Sc2NaInSe4 (P2/m)

This crystal was modelled from ScInSe2 (R-3m; itself a constructed crystal) by replacing 50% of the In by Tl in an ordered pattern, then replacing Tl by Na.

Our DFT code relaxed the cell in r2SCAN, with our DFT code's soft PAW datasets, plane waves to 500 eV, Gaussian smearing of 0.1 eV. That geometry also served for the hybrid HSE06 (our DFT code). A copy was also relaxed with PBEsol (VASP) and the machine-learned potential PET-MAD-S 1.6.

Computing times, on virtual CPUs of a shared AMD EPYC server
Method | k-points | One run
r2SCAN (our DFT code) | 6×10×5 | 2.7 min on 1 CPU
r2SCAN (VASP) | 6×10×5 | not given
PBEsol (VASP) | 6×10×5 | not given
HSE06 (our DFT code) | 6×10×5 | 1.8 min on 8 CPUs
PET-MAD-S 1.6 | n/a | under 1 s on 1 CPU
One run is the wall time to compute the 8-atom cell from scratch, at fixed geometry with those k-points, plus any analysis of its bands, orbitals and charges, which differs between methods.

The crystal is monoclinic (P2/m). Its primitive cell in fractional coordinates:
a, b, c = 6.814, 3.93, 7.647 Å; α, β, γ = 90°, 107.32°, 90°
Sc 0 0 0
Sc 0.5 0.5 0
Se 0.2614 0 0.7903
Se 0.7661 0.5 0.7937
Se 0.7386 0 0.2097
Se 0.2339 0.5 0.2063
Na 0 0.5 0.5
In 0.5 0 0.5

Na has 6 Se at 3.10 to 3.12 Å; Sc has 6 Se at 2.72 to 2.74 Å; In has 6 Se at 3.12 to 3.13 Å.

Property | Method and value
Band gap (eV) | r2SCAN gives 0.20, HSE06 gives 0.62, PBEsol gives 0.00
Formation energy (eV/atom) | r2SCAN gives −1.593, PBEsol gives −1.373, PET-MAD-S 1.6 gives −1.598
Volume per atom (Å³) | r2SCAN gives 24.43, PBEsol gives 23.54, PET-MAD-S 1.6 gives 24.38
Bulk modulus (GPa) | PET-MAD-S 1.6 gives 41
Harmonic-mean hole mass (m_e) | HSE06 gives 0.21

At 0 K, PET-MAD-S 1.6 finds no imaginary vibration in a supercell of 32 atoms.